Relaxed structures from a DFT study of a vacancy of W in free-standing monolayer 2H-WS2

They can include metastable forms and reference structures, such as a clean host or a free molecule. Learned potentials proposed many of the starting structures, and made any amorphous part.

A slab (S72W35, charge +1, net moment 3 μB), relaxed in HSE06:
107
Lattice="18.9535 0 0 -9.4768 16.4142 0 0 0 19" pbc="T T F"
S 3.167 1.829 7.942
S 6.329 1.828 7.94
S 9.482 1.828 7.94
S 12.642 1.826 7.944
S -1.574 4.592 7.933
S 1.584 4.581 7.936
S 4.747 4.567 7.94
S 7.905 4.564 7.94
S 11.061 4.561 7.943
S 14.219 4.554 7.943
S -3.161 7.298 7.943
S 0.001 7.305 7.94
S 3.161 7.299 7.938
S 6.324 7.297 7.939
S 9.481 7.298 7.942
S 12.636 7.295 7.942
S -4.736 10.028 7.943
S -1.581 10.03 7.94
S 1.573 10.027 7.939
S 4.729 10.019 7.939
S 7.902 10.034 7.941
S 11.054 10.036 7.941
S 6.267 12.735 7.926
S -6.287 12.755 7.931
S -3.149 12.762 7.94
S -0.006 12.762 7.94
S 3.135 12.753 7.938
S -4.716 15.494 7.935
S -1.574 15.502 7.939
S 1.566 15.5 7.941
S 4.687 15.475 7.93
S 0.003 1.807 8.026
S 15.827 1.797 7.965
S 9.47 12.808 7.963
S -7.908 15.511 8.021
S 7.838 15.469 7.994
W 3.202 0.006 9.499
W 6.332 0.002 9.499
W 9.474 0.003 9.5
W 12.618 -0.001 9.502
W 4.748 2.741 9.498
W 7.905 2.74 9.5
W 11.061 2.736 9.501
W 14.229 2.73 9.503
W -1.541 2.793 9.502
W 1.606 2.769 9.502
W 0.001 5.487 9.502
W 3.168 5.482 9.5
W 6.326 5.476 9.499
W 9.482 5.474 9.5
W 12.641 5.471 9.502
W 15.791 5.474 9.503
W -1.58 8.211 9.502
W 1.581 8.209 9.501
W 4.739 8.202 9.499
W 7.9 8.211 9.5
W 11.058 8.212 9.501
W 14.214 8.206 9.502
W -3.156 10.941 9.502
W -0.004 10.94 9.501
W 3.148 10.933 9.5
W 6.308 10.928 9.499
W 12.636 10.939 9.502
W 9.478 10.957 9.5
W 7.809 13.65 9.499
W -7.827 13.683 9.499
W -4.724 13.672 9.501
W -1.577 13.679 9.501
W 1.566 13.674 9.501
W 4.707 13.66 9.5
W 6.249 16.354 9.501
S 0.006 1.81 10.982
S 15.828 1.796 11.04
S 9.47 12.809 11.036
S -7.904 15.512 10.982
S 7.844 15.469 11.001
S 3.17 1.829 11.057
S 6.329 1.828 11.058
S 9.481 1.828 11.06
S 12.641 1.826 11.06
S -1.574 4.592 11.072
S 1.586 4.582 11.066
S 4.748 4.566 11.058
S 7.904 4.563 11.059
S 11.06 4.561 11.059
S 14.218 4.555 11.062
S -3.161 7.299 11.061
S 0.002 7.306 11.063
S 3.162 7.299 11.061
S 6.323 7.297 11.059
S 9.48 7.298 11.058
S 12.635 7.295 11.061
S -4.736 10.028 11.06
S -1.58 10.031 11.063
S 1.574 10.027 11.062
S 4.729 10.02 11.06
S 7.902 10.035 11.058
S 11.052 10.037 11.061
S 6.268 12.735 11.072
S -6.287 12.756 11.071
S -3.149 12.763 11.063
S -0.006 12.763 11.062
S 3.135 12.752 11.063
S -4.715 15.496 11.065
S -1.575 15.503 11.062
S 1.565 15.499 11.061
S 4.687 15.473 11.074

A slab (S72W35, charge +1, net moment 1 μB), relaxed in HSE06:
107
Lattice="18.9535 0 0 -9.4768 16.4142 0 0 0 19" pbc="T T F"
S 6.324 1.831 7.945
S 9.483 1.829 7.943
S 12.645 1.823 7.942
S 14.223 4.55 7.946
S -1.572 4.589 7.941
S 1.588 4.603 7.937
S 4.747 4.561 7.945
S 7.905 4.564 7.944
S 11.063 4.561 7.944
S -3.162 7.298 7.945
S -0.002 7.308 7.942
S 3.162 7.302 7.943
S 6.325 7.297 7.943
S 9.482 7.299 7.944
S 12.636 7.294 7.944
S -4.738 10.027 7.945
S -1.584 10.029 7.943
S 1.569 10.027 7.941
S 4.724 10.018 7.941
S 7.901 10.037 7.942
S 11.052 10.041 7.945
S 3.129 12.749 7.935
S 6.264 12.726 7.938
S -6.289 12.758 7.939
S -3.15 12.759 7.942
S -0.009 12.76 7.941
S 7.784 15.433 7.924
S -4.698 15.488 7.935
S -1.573 15.502 7.943
S 1.562 15.497 7.94
S 4.68 15.475 7.938
S 0.03 1.846 7.999
S 3.144 1.816 7.967
S 15.841 1.793 7.966
S 9.473 12.818 7.964
S -7.87 15.52 8.005
W 6.335 0.006 9.504
W 9.475 0.003 9.502
W 4.742 2.738 9.506
W 7.905 2.739 9.503
W 11.065 2.736 9.502
W 14.235 2.721 9.502
W -1.533 2.778 9.504
W 1.57 2.807 9.51
W -3.161 5.475 9.505
W 0.005 5.492 9.506
W 3.173 5.484 9.505
W 6.325 5.476 9.503
W 9.484 5.475 9.503
W 12.643 5.469 9.503
W -1.583 8.211 9.505
W 1.578 8.211 9.504
W 4.74 8.204 9.503
W 7.902 8.213 9.502
W 11.058 8.213 9.503
W 14.213 8.206 9.504
W -6.316 10.94 9.504
W -3.158 10.939 9.504
W -0.007 10.939 9.503
W 3.144 10.933 9.502
W 6.303 10.919 9.501
W 9.473 10.965 9.501
W -7.839 13.692 9.502
W -4.72 13.673 9.505
W -1.578 13.676 9.503
W 1.563 13.67 9.502
W 4.695 13.653 9.499
W 7.809 13.684 9.495
W 6.282 16.334 9.497
W -6.26 16.373 9.508
W 3.132 16.412 9.5
S 3.147 1.817 11.049
S 15.84 1.789 11.035
S 0.034 1.856 11.024
S 9.469 12.82 11.034
S -7.864 15.518 11.013
S 6.326 1.831 11.064
S 9.484 1.828 11.062
S 12.645 1.822 11.06
S 14.222 4.547 11.061
S -1.573 4.588 11.07
S 1.59 4.608 11.076
S 4.749 4.563 11.064
S 7.906 4.564 11.062
S 11.063 4.56 11.061
S -3.162 7.298 11.064
S -0.001 7.309 11.067
S 3.163 7.304 11.065
S 6.326 7.298 11.062
S 9.481 7.299 11.061
S 12.634 7.294 11.063
S -4.738 10.027 11.064
S -1.583 10.03 11.066
S 1.571 10.028 11.065
S 4.725 10.019 11.063
S 7.901 10.038 11.061
S 11.049 10.041 11.06
S 6.267 12.731 11.059
S -6.291 12.758 11.07
S -3.149 12.759 11.066
S -0.007 12.761 11.065
S 3.131 12.751 11.066
S 7.797 15.443 11.057
S -4.694 15.487 11.076
S -1.571 15.502 11.064
S 1.563 15.497 11.062
S 4.683 15.476 11.059

A slab (S72W35, net moment 2 μB), relaxed in HSE06:
107
Lattice="18.9535 0 0 -9.4768 16.4142 0 0 0 19" pbc="T T F"
S 3.183 1.839 7.946
S 6.339 1.833 7.941
S 9.491 1.829 7.94
S 12.655 1.821 7.944
S 14.233 4.543 7.945
S -1.561 4.567 7.944
S 1.593 4.579 7.94
S 4.756 4.573 7.94
S 7.915 4.569 7.939
S 11.072 4.562 7.942
S -3.158 7.291 7.945
S -0.001 7.297 7.941
S 3.16 7.297 7.937
S 6.329 7.304 7.939
S 9.487 7.306 7.941
S 12.64 7.297 7.942
S -4.742 10.034 7.944
S -1.588 10.026 7.94
S 1.564 10.021 7.937
S 4.72 10.014 7.937
S 7.904 10.047 7.942
S 11.051 10.054 7.944
S 3.12 12.744 7.934
S 6.25 12.72 7.937
S -6.301 12.779 7.942
S -3.158 12.765 7.94
S -0.016 12.758 7.938
S 7.754 15.419 7.931
S -4.714 15.504 7.938
S -1.577 15.503 7.938
S 1.557 15.494 7.939
S 4.666 15.467 7.94
S 0.044 1.796 8.009
S 15.854 1.775 7.975
S 9.465 12.842 7.974
S -7.902 15.555 8.011
W 3.208 0.02 9.506
W 6.336 0.007 9.5
W 9.472 0.001 9.498
W 4.763 2.75 9.5
W 7.916 2.745 9.497
W 11.072 2.736 9.499
W 14.245 2.717 9.503
W -1.499 2.753 9.507
W 1.62 2.768 9.508
W -3.152 5.465 9.503
W 0.009 5.481 9.504
W 3.174 5.484 9.5
W 6.335 5.482 9.497
W 9.491 5.48 9.497
W 12.651 5.469 9.5
W -4.737 8.208 9.501
W -1.58 8.206 9.501
W 1.577 8.204 9.499
W 4.737 8.202 9.497
W 7.906 8.22 9.497
W 11.062 8.221 9.499
W -3.16 10.943 9.501
W -0.012 10.936 9.499
W 3.137 10.928 9.498
W 6.295 10.917 9.499
W -6.32 10.953 9.502
W 9.475 10.977 9.501
W 4.682 13.645 9.501
W -7.84 13.737 9.505
W -4.727 13.682 9.503
W -1.583 13.678 9.499
W 1.555 13.667 9.499
W 7.786 13.677 9.502
W 6.262 16.32 9.503
W 3.126 16.407 9.502
S 0.049 1.806 11.016
S 15.852 1.775 11.034
S 9.464 12.84 11.031
S -7.889 15.553 11.011
S 3.19 1.841 11.063
S 6.341 1.834 11.057
S 9.49 1.829 11.056
S 12.651 1.821 11.058
S 14.23 4.545 11.059
S -1.562 4.571 11.067
S 1.597 4.585 11.068
S 4.759 4.575 11.058
S 7.914 4.569 11.055
S 11.069 4.562 11.055
S -3.158 7.294 11.059
S 0.001 7.301 11.062
S 3.162 7.299 11.06
S 6.329 7.304 11.055
S 9.486 7.305 11.054
S 12.639 7.297 11.057
S -4.74 10.033 11.058
S -1.586 10.028 11.06
S 1.565 10.022 11.06
S 4.719 10.014 11.059
S 7.903 10.045 11.056
S 11.05 10.051 11.058
S 3.118 12.742 11.064
S 6.249 12.718 11.063
S -6.3 12.777 11.066
S -3.155 12.765 11.062
S -0.016 12.758 11.06
S 7.761 15.42 11.069
S -4.708 15.505 11.067
S -1.575 15.503 11.06
S 1.555 15.493 11.06
S 4.665 15.465 11.064

A slab (S72W35), relaxed in HSE06:
107
Lattice="18.9535 0 0 -9.4768 16.4142 0 0 0 19" pbc="T T F"
S 6.309 1.825 7.946
S 9.476 1.827 7.945
S 12.643 1.825 7.944
S -0.001 1.917 7.949
S -1.585 4.611 7.944
S 1.585 4.608 7.946
S 4.735 4.551 7.946
S 7.896 4.559 7.946
S 11.057 4.559 7.945
S 14.219 4.553 7.945
S -3.161 7.307 7.942
S 0 7.318 7.939
S 3.162 7.307 7.942
S 6.321 7.293 7.944
S 9.477 7.295 7.945
S 12.633 7.293 7.945
S -4.729 10.022 7.942
S -1.576 10.033 7.941
S 1.576 10.033 7.941
S 4.729 10.022 7.941
S 7.902 10.037 7.943
S 11.052 10.037 7.944
S -6.276 12.736 7.943
S 6.275 12.735 7.939
S -3.139 12.755 7.939
S 0 12.763 7.941
S 3.138 12.755 7.937
S -7.816 15.455 7.947
S -4.693 15.483 7.945
S -1.568 15.499 7.942
S 1.567 15.499 7.941
S 4.69 15.482 7.94
S 7.808 15.45 7.932
S 3.112 1.797 7.974
S 15.84 1.799 7.966
S 9.478 12.818 7.965
W 6.34 0 9.503
W 9.477 0.001 9.503
W 12.614 0 9.501
W 4.721 2.725 9.504
W 7.894 2.735 9.503
W 11.06 2.735 9.503
W 14.233 2.725 9.501
W -1.53 2.792 9.501
W 1.53 2.792 9.508
W -3.17 5.491 9.503
W 0 5.51 9.504
W 3.17 5.491 9.503
W 6.316 5.468 9.503
W 9.477 5.471 9.503
W 12.638 5.468 9.503
W -4.739 8.207 9.503
W -1.579 8.217 9.503
W 1.58 8.217 9.503
W 4.739 8.207 9.502
W 7.899 8.21 9.502
W 11.055 8.21 9.502
W -6.306 10.924 9.502
W -3.15 10.938 9.503
W 0 10.943 9.503
W 3.151 10.938 9.502
W 6.307 10.924 9.5
W 9.477 10.963 9.5
W -7.824 13.693 9.5
W -4.705 13.659 9.503
W -1.571 13.673 9.503
W 1.571 13.674 9.502
W 4.706 13.66 9.499
W 7.824 13.693 9.495
W -6.293 16.343 9.506
W 6.294 16.343 9.496
S 3.115 1.798 11.039
S 15.841 1.796 11.032
S 9.476 12.82 11.031
S 7.82 15.458 11.049
S 6.31 1.824 11.061
S 9.477 1.827 11.061
S 12.645 1.824 11.059
S 0.001 1.924 11.065
S -1.585 4.609 11.062
S 1.586 4.612 11.063
S 4.735 4.553 11.061
S 7.897 4.559 11.061
S 11.057 4.559 11.06
S 14.219 4.551 11.06
S -3.162 7.307 11.064
S 0 7.318 11.068
S 3.163 7.307 11.064
S 6.321 7.294 11.06
S 9.477 7.296 11.06
S 12.632 7.294 11.06
S -4.73 10.023 11.063
S -1.576 10.033 11.065
S 1.577 10.033 11.065
S 4.731 10.023 11.062
S 7.902 10.039 11.058
S 11.051 10.038 11.059
S -6.278 12.736 11.061
S 6.279 12.738 11.057
S -3.139 12.755 11.067
S 0.001 12.763 11.065
S 3.141 12.756 11.065
S -7.811 15.452 11.063
S -4.69 15.481 11.063
S -1.567 15.499 11.064
S 1.569 15.499 11.063
S 4.694 15.482 11.058

A slab (S72W35, charge -1, net moment 1 μB), relaxed in r2SCAN+rVV10:
107
Lattice="19.0199 0 0 -9.5099 16.4717 0 0 0 19" pbc="T T F"
S 6.341 1.832 7.943
S 9.515 1.834 7.943
S 12.695 1.831 7.944
S -1.585 4.615 7.942
S 1.592 4.604 7.947
S 4.757 4.575 7.942
S 7.93 4.578 7.942
S 11.102 4.576 7.944
S 14.276 4.566 7.943
S -3.169 7.33 7.94
S 0.001 7.336 7.937
S 3.171 7.327 7.938
S 6.345 7.322 7.942
S 9.514 7.325 7.943
S 12.681 7.321 7.943
S -4.746 10.061 7.939
S -1.583 10.067 7.938
S 1.578 10.064 7.937
S 4.742 10.054 7.937
S 7.932 10.078 7.942
S 11.093 10.079 7.941
S -6.303 12.79 7.939
S -3.155 12.805 7.936
S -0.005 12.806 7.937
S 3.143 12.796 7.934
S 6.29 12.775 7.938
S -4.725 15.548 7.945
S 4.701 15.533 7.94
S 7.813 15.491 7.928
S -1.578 15.554 7.938
S 1.569 15.551 7.938
S 3.153 1.821 7.954
S 15.903 1.793 7.972
S 0 1.88 7.964
S 9.504 12.875 7.967
S -7.873 15.526 7.952
W 6.36 -0.001 9.504
W 9.507 -0.001 9.504
W 4.751 2.743 9.505
W 7.928 2.747 9.504
W 11.103 2.744 9.504
W 14.291 2.734 9.505
W -1.508 2.788 9.509
W 1.571 2.769 9.508
W -3.175 5.507 9.505
W 0.001 5.52 9.505
W 3.18 5.508 9.504
W 6.344 5.492 9.504
W 9.515 5.493 9.504
W 12.688 5.488 9.505
W -4.752 8.238 9.504
W -1.582 8.244 9.504
W 1.584 8.241 9.503
W 4.753 8.234 9.503
W 7.929 8.243 9.503
W 11.097 8.244 9.504
W -6.328 10.969 9.503
W -3.161 10.979 9.503
W -0.002 10.979 9.503
W 3.157 10.972 9.503
W 6.323 10.96 9.502
W 9.514 11.009 9.502
W -4.729 13.712 9.503
W -1.58 13.723 9.504
W 1.571 13.719 9.503
W 4.714 13.702 9.502
W 7.841 13.737 9.499
W -7.848 13.772 9.501
W -6.326 16.448 9.505
W 6.308 16.395 9.503
W 3.143 16.468 9.503
S 15.902 1.792 11.039
S 9.503 12.877 11.034
S 3.155 1.821 11.058
S 6.342 1.832 11.066
S 9.514 1.833 11.066
S 12.694 1.83 11.065
S 0.001 1.895 11.064
S -1.585 4.619 11.071
S 1.593 4.607 11.065
S 4.758 4.576 11.066
S 7.93 4.578 11.066
S 11.101 4.576 11.065
S 14.275 4.566 11.067
S -3.17 7.331 11.068
S 0.002 7.337 11.072
S 3.171 7.329 11.069
S 6.345 7.323 11.065
S 9.513 7.326 11.064
S 12.681 7.322 11.065
S -4.746 10.062 11.067
S -1.583 10.067 11.069
S 1.579 10.064 11.069
S 4.743 10.055 11.068
S 7.933 10.079 11.063
S 11.092 10.08 11.065
S -6.305 12.791 11.067
S -3.155 12.804 11.071
S -0.004 12.806 11.069
S 3.144 12.796 11.071
S 6.292 12.777 11.064
S -7.876 15.53 11.051
S -4.724 15.547 11.063
S 4.701 15.531 11.065
S 7.818 15.495 11.069
S -1.578 15.553 11.07
S 1.569 15.551 11.069

A slab (S72W35, charge -1, net moment 3 μB), relaxed in r2SCAN+rVV10:
107
Lattice="19.0199 0 0 -9.5099 16.4717 0 0 0 19" pbc="T T F"
S 3.164 1.837 7.948
S 6.346 1.833 7.939
S 9.522 1.829 7.938
S 12.708 1.821 7.939
S -1.572 4.616 7.937
S 1.602 4.631 7.931
S 4.764 4.582 7.938
S 7.936 4.573 7.938
S 11.111 4.567 7.939
S 14.288 4.555 7.939
S -3.169 7.332 7.936
S 0 7.347 7.932
S 3.173 7.337 7.934
S 6.346 7.319 7.938
S 9.519 7.315 7.938
S 12.688 7.312 7.938
S -4.759 10.069 7.936
S -1.592 10.075 7.934
S 1.574 10.071 7.934
S 4.741 10.055 7.933
S 7.925 10.058 7.937
S 11.095 10.063 7.939
S -6.338 12.816 7.932
S -3.175 12.814 7.936
S -0.012 12.812 7.934
S 3.145 12.797 7.931
S 6.297 12.768 7.93
S 9.501 12.819 7.946
S 4.72 15.525 7.935
S -4.754 15.554 7.932
S -1.589 15.558 7.936
S 1.573 15.55 7.935
S 15.93 1.784 7.968
S 0.041 1.903 7.96
S 7.869 15.484 7.953
S -7.978 15.594 8.021
W 3.188 -0.001 9.5
W 6.341 0.002 9.5
W 7.936 2.744 9.5
W 11.116 2.736 9.499
W 14.307 2.721 9.499
W -1.496 2.789 9.5
W 1.594 2.814 9.501
W 4.76 2.751 9.501
W -3.166 5.504 9.5
W 0.01 5.531 9.5
W 3.185 5.519 9.5
W 6.349 5.49 9.5
W 9.523 5.485 9.5
W 12.699 5.479 9.499
W -4.754 8.24 9.499
W 1.584 8.25 9.5
W 4.755 8.236 9.5
W 7.931 8.231 9.5
W 11.103 8.23 9.5
W -1.586 8.251 9.5
W -6.341 10.983 9.499
W -3.175 10.985 9.499
W -0.01 10.986 9.499
W 3.156 10.974 9.499
W 6.322 10.954 9.499
W 9.507 10.979 9.499
W -7.917 13.719 9.499
W -4.757 13.729 9.5
W -1.591 13.729 9.499
W 1.57 13.719 9.499
W 4.722 13.697 9.499
W 7.867 13.689 9.498
W 6.341 16.371 9.498
W -0.003 16.47 9.499
W 3.157 16.462 9.499
S 15.93 1.783 11.03
S 0.041 1.906 11.043
S 7.871 15.486 11.042
S -7.978 15.593 10.979
S 3.164 1.837 11.054
S 6.346 1.833 11.061
S 9.523 1.829 11.061
S 12.709 1.821 11.059
S -1.573 4.617 11.062
S 1.602 4.632 11.07
S 4.764 4.582 11.063
S 7.937 4.573 11.062
S 11.112 4.567 11.06
S 14.288 4.555 11.059
S -3.17 7.332 11.063
S 0 7.347 11.067
S 3.173 7.338 11.066
S 6.346 7.319 11.062
S 9.519 7.315 11.061
S 12.688 7.312 11.061
S -4.759 10.069 11.063
S -1.592 10.075 11.064
S 1.574 10.072 11.065
S 4.741 10.055 11.066
S 7.925 10.059 11.062
S 11.095 10.063 11.06
S -6.339 12.816 11.066
S -3.174 12.814 11.063
S -0.012 12.812 11.064
S 3.145 12.797 11.067
S 6.297 12.769 11.068
S 9.501 12.82 11.052
S 4.72 15.525 11.062
S -4.754 15.554 11.068
S -1.588 15.558 11.063
S 1.574 15.55 11.063

A slab (S72W35, charge -1, net moment 5 μB), relaxed in r2SCAN+rVV10:
107
Lattice="19.0199 0 0 -9.5099 16.4717 0 0 0 19" pbc="T T F"
S 3.153 1.82 7.946
S 6.337 1.827 7.937
S 9.51 1.829 7.938
S 12.682 1.828 7.94
S 15.864 1.821 7.949
S -1.582 4.594 7.929
S 1.579 4.594 7.927
S 4.751 4.573 7.937
S 7.924 4.574 7.937
S 11.096 4.574 7.939
S 14.267 4.574 7.94
S -3.17 7.324 7.937
S -0.001 7.33 7.936
S 3.169 7.324 7.935
S 6.339 7.32 7.936
S 9.51 7.321 7.938
S 12.68 7.32 7.938
S -4.752 10.064 7.936
S -1.584 10.066 7.935
S 1.583 10.066 7.935
S 4.751 10.064 7.936
S 7.924 10.068 7.938
S 11.095 10.068 7.938
S -6.322 12.805 7.927
S -3.161 12.805 7.935
S 0 12.808 7.936
S 3.161 12.806 7.937
S 6.321 12.806 7.928
S 9.509 12.829 7.947
S -4.741 15.542 7.926
S 4.74 15.542 7.93
S -1.581 15.553 7.936
S 1.582 15.553 7.937
S -0.001 1.798 8.01
S -7.951 15.57 8.006
S 7.952 15.573 8.011
W 4.749 2.741 9.498
W 7.923 2.743 9.499
W 11.095 2.743 9.5
W 14.269 2.742 9.501
W -1.585 2.782 9.501
W 1.583 2.782 9.499
W -3.169 5.497 9.5
W -0.001 5.503 9.5
W 3.167 5.497 9.498
W 6.337 5.49 9.498
W 9.509 5.49 9.499
W 12.681 5.49 9.5
W -4.754 8.236 9.5
W -1.586 8.24 9.5
W 1.584 8.24 9.499
W 4.753 8.236 9.498
W 7.923 8.236 9.498
W 11.095 8.237 9.499
W -6.333 10.979 9.499
W -3.166 10.978 9.499
W 0 10.98 9.5
W 3.165 10.977 9.5
W 6.332 10.978 9.499
W 9.509 10.986 9.499
W -7.892 13.708 9.499
W -4.744 13.719 9.498
W -1.581 13.723 9.499
W 1.58 13.723 9.5
W 4.743 13.719 9.501
W 7.892 13.708 9.501
W -6.309 16.451 9.498
W -3.165 16.465 9.499
W 0 16.469 9.5
W 3.164 16.466 9.501
W 6.307 16.451 9.501
S 0 1.799 10.992
S -7.953 15.573 10.988
S 7.951 15.571 10.993
S 3.154 1.821 11.051
S 6.337 1.827 11.059
S 9.509 1.829 11.062
S 12.681 1.828 11.062
S 15.864 1.821 11.054
S -1.581 4.594 11.072
S 1.58 4.594 11.071
S 4.752 4.573 11.059
S 7.923 4.574 11.06
S 11.094 4.575 11.061
S 14.267 4.574 11.062
S -3.17 7.325 11.063
S 0 7.33 11.063
S 3.169 7.324 11.062
S 6.339 7.32 11.06
S 9.509 7.321 11.06
S 12.679 7.321 11.062
S -4.752 10.064 11.063
S -1.584 10.066 11.064
S 1.583 10.066 11.064
S 4.751 10.063 11.062
S 7.924 10.067 11.06
S 11.095 10.069 11.06
S -6.322 12.806 11.071
S -3.162 12.806 11.063
S -0.001 12.808 11.064
S 3.161 12.805 11.064
S 6.32 12.804 11.072
S 9.51 12.828 11.052
S -4.741 15.542 11.07
S 4.741 15.542 11.074
S -1.582 15.553 11.063
S 1.581 15.553 11.064

A slab (S72W35, charge -1, net moment 1 μB), relaxed in HSE06:
107
Lattice="18.9535 0 0 -9.4768 16.4142 0 0 0 19" pbc="T T F"
S 6.32 1.826 7.947
S 9.482 1.827 7.946
S 12.65 1.824 7.947
S 14.226 4.55 7.946
S -1.579 4.605 7.944
S 1.588 4.592 7.949
S 4.742 4.56 7.947
S 7.903 4.562 7.946
S 11.062 4.56 7.947
S -3.159 7.305 7.944
S 0.001 7.312 7.94
S 3.16 7.302 7.942
S 6.323 7.297 7.947
S 9.48 7.3 7.947
S 12.636 7.295 7.947
S -4.729 10.025 7.943
S -1.578 10.032 7.941
S 1.572 10.028 7.942
S 4.724 10.018 7.942
S 7.905 10.043 7.947
S 11.053 10.044 7.945
S -6.277 12.743 7.942
S 3.129 12.749 7.938
S 6.262 12.727 7.942
S -3.143 12.759 7.94
S -0.006 12.761 7.941
S 7.771 15.428 7.933
S -4.705 15.493 7.948
S -1.573 15.5 7.942
S 1.561 15.497 7.942
S 4.677 15.474 7.943
S 3.144 1.815 7.958
S 15.851 1.784 7.977
S 0 1.889 7.964
S 9.47 12.834 7.975
S -7.836 15.467 7.957
W 6.339 0 9.504
W 9.473 0 9.503
W 4.736 2.735 9.505
W 7.901 2.739 9.504
W 11.065 2.735 9.503
W 14.241 2.725 9.503
W -1.5 2.788 9.505
W 1.57 2.766 9.507
W -3.165 5.488 9.504
W 0.001 5.504 9.504
W 3.169 5.49 9.504
W 6.323 5.473 9.504
W 9.482 5.474 9.503
W 12.644 5.468 9.503
W -4.736 8.209 9.503
W -1.577 8.216 9.503
W 1.579 8.213 9.503
W 4.736 8.204 9.504
W 7.901 8.215 9.503
W 11.058 8.216 9.503
W -6.306 10.929 9.503
W -3.15 10.94 9.503
W -0.003 10.941 9.503
W 3.144 10.933 9.503
W 6.299 10.92 9.503
W 9.481 10.971 9.502
W -7.812 13.721 9.501
W -4.71 13.663 9.503
W -1.575 13.675 9.503
W 1.564 13.671 9.503
W 4.692 13.652 9.502
W 7.804 13.683 9.5
W 6.275 16.332 9.503
W -6.296 16.391 9.505
W 3.13 16.409 9.502
S 15.849 1.783 11.031
S 9.47 12.836 11.028
S -7.838 15.468 11.048
S 3.145 1.815 11.052
S 6.321 1.826 11.061
S 9.482 1.827 11.06
S 12.65 1.824 11.058
S 0 1.898 11.055
S 14.225 4.55 11.061
S -1.58 4.607 11.065
S 1.588 4.594 11.06
S 4.742 4.561 11.061
S 7.903 4.563 11.061
S 11.062 4.56 11.06
S -3.159 7.306 11.063
S 0.001 7.313 11.067
S 3.16 7.303 11.065
S 6.324 7.298 11.061
S 9.48 7.3 11.06
S 12.636 7.296 11.06
S -4.73 10.026 11.062
S -1.578 10.032 11.065
S 1.572 10.029 11.065
S 4.725 10.018 11.064
S 7.905 10.044 11.058
S 11.053 10.045 11.06
S -6.278 12.744 11.064
S 3.129 12.75 11.067
S 6.263 12.729 11.062
S -3.143 12.759 11.066
S -0.006 12.761 11.064
S 7.775 15.432 11.066
S -4.705 15.492 11.059
S -1.572 15.499 11.065
S 1.562 15.497 11.064
S 4.678 15.474 11.062

A slab (S72W35, charge -1, net moment 3 μB), relaxed in HSE06:
107
Lattice="18.9535 0 0 -9.4768 16.4142 0 0 0 19" pbc="T T F"
S 6.324 1.826 7.944
S 9.49 1.822 7.942
S 12.666 1.814 7.942
S 11.073 4.55 7.943
S 14.239 4.538 7.942
S -1.567 4.607 7.939
S 1.597 4.617 7.936
S 4.748 4.565 7.942
S 7.909 4.556 7.942
S -3.158 7.308 7.94
S 0.001 7.324 7.935
S 3.163 7.312 7.938
S 6.324 7.291 7.942
S 9.486 7.287 7.942
S 12.644 7.285 7.942
S -4.741 10.033 7.94
S -1.587 10.041 7.938
S 1.569 10.036 7.938
S 4.725 10.018 7.937
S 7.897 10.02 7.941
S 11.058 10.024 7.943
S 6.276 12.722 7.934
S -6.315 12.769 7.934
S -3.164 12.77 7.941
S -0.013 12.767 7.938
S 3.134 12.751 7.935
S 9.468 12.768 7.95
S -4.738 15.499 7.934
S -1.584 15.504 7.94
S 1.568 15.495 7.939
S 4.701 15.467 7.938
S 3.154 1.831 7.951
S 15.88 1.774 7.974
S 0.036 1.914 7.955
S 7.835 15.425 7.952
S -7.969 15.545 8.048
W 3.184 0.002 9.501
W 6.318 0 9.5
W 4.745 2.742 9.5
W 7.909 2.733 9.5
W 11.078 2.725 9.498
W 14.259 2.71 9.497
W -1.486 2.789 9.498
W 1.591 2.805 9.5
W -3.155 5.487 9.498
W 0.01 5.515 9.499
W 3.175 5.501 9.5
W 6.328 5.47 9.5
W 9.491 5.463 9.499
W 12.656 5.458 9.498
W -4.737 8.211 9.499
W -1.58 8.223 9.499
W 1.579 8.222 9.499
W 4.739 8.207 9.499
W 7.904 8.199 9.499
W 11.065 8.198 9.499
W -6.318 10.943 9.499
W -3.164 10.946 9.499
W -0.009 10.948 9.499
W 3.146 10.935 9.499
W 6.3 10.913 9.499
W 9.474 10.935 9.499
W 4.705 13.648 9.497
W 7.842 13.634 9.497
W -4.742 13.681 9.5
W -1.585 13.681 9.499
W 1.565 13.67 9.498
W 11.066 13.657 9.5
W 6.317 16.306 9.496
W -0.003 16.411 9.499
W 3.147 16.403 9.497
S 3.153 1.832 11.049
S 15.88 1.774 11.021
S 0.035 1.915 11.044
S 9.466 12.769 11.047
S 7.835 15.427 11.041
S -7.968 15.544 10.953
S 6.325 1.826 11.056
S 9.491 1.821 11.056
S 12.667 1.814 11.053
S 11.074 4.549 11.055
S 14.239 4.537 11.054
S -1.568 4.607 11.057
S 1.596 4.618 11.063
S 4.748 4.566 11.058
S 7.91 4.556 11.057
S -3.158 7.307 11.057
S 0.001 7.324 11.062
S 3.163 7.313 11.061
S 6.324 7.292 11.057
S 9.486 7.287 11.056
S 12.645 7.284 11.056
S -4.741 10.033 11.058
S -1.586 10.04 11.059
S 1.569 10.037 11.06
S 4.725 10.019 11.061
S 7.897 10.02 11.057
S 11.058 10.025 11.055
S 6.275 12.723 11.062
S -6.315 12.768 11.065
S -3.164 12.769 11.057
S -0.012 12.767 11.059
S 3.134 12.751 11.062
S -4.737 15.499 11.066
S -1.582 15.503 11.058
S 1.569 15.495 11.057
S 4.702 15.468 11.056
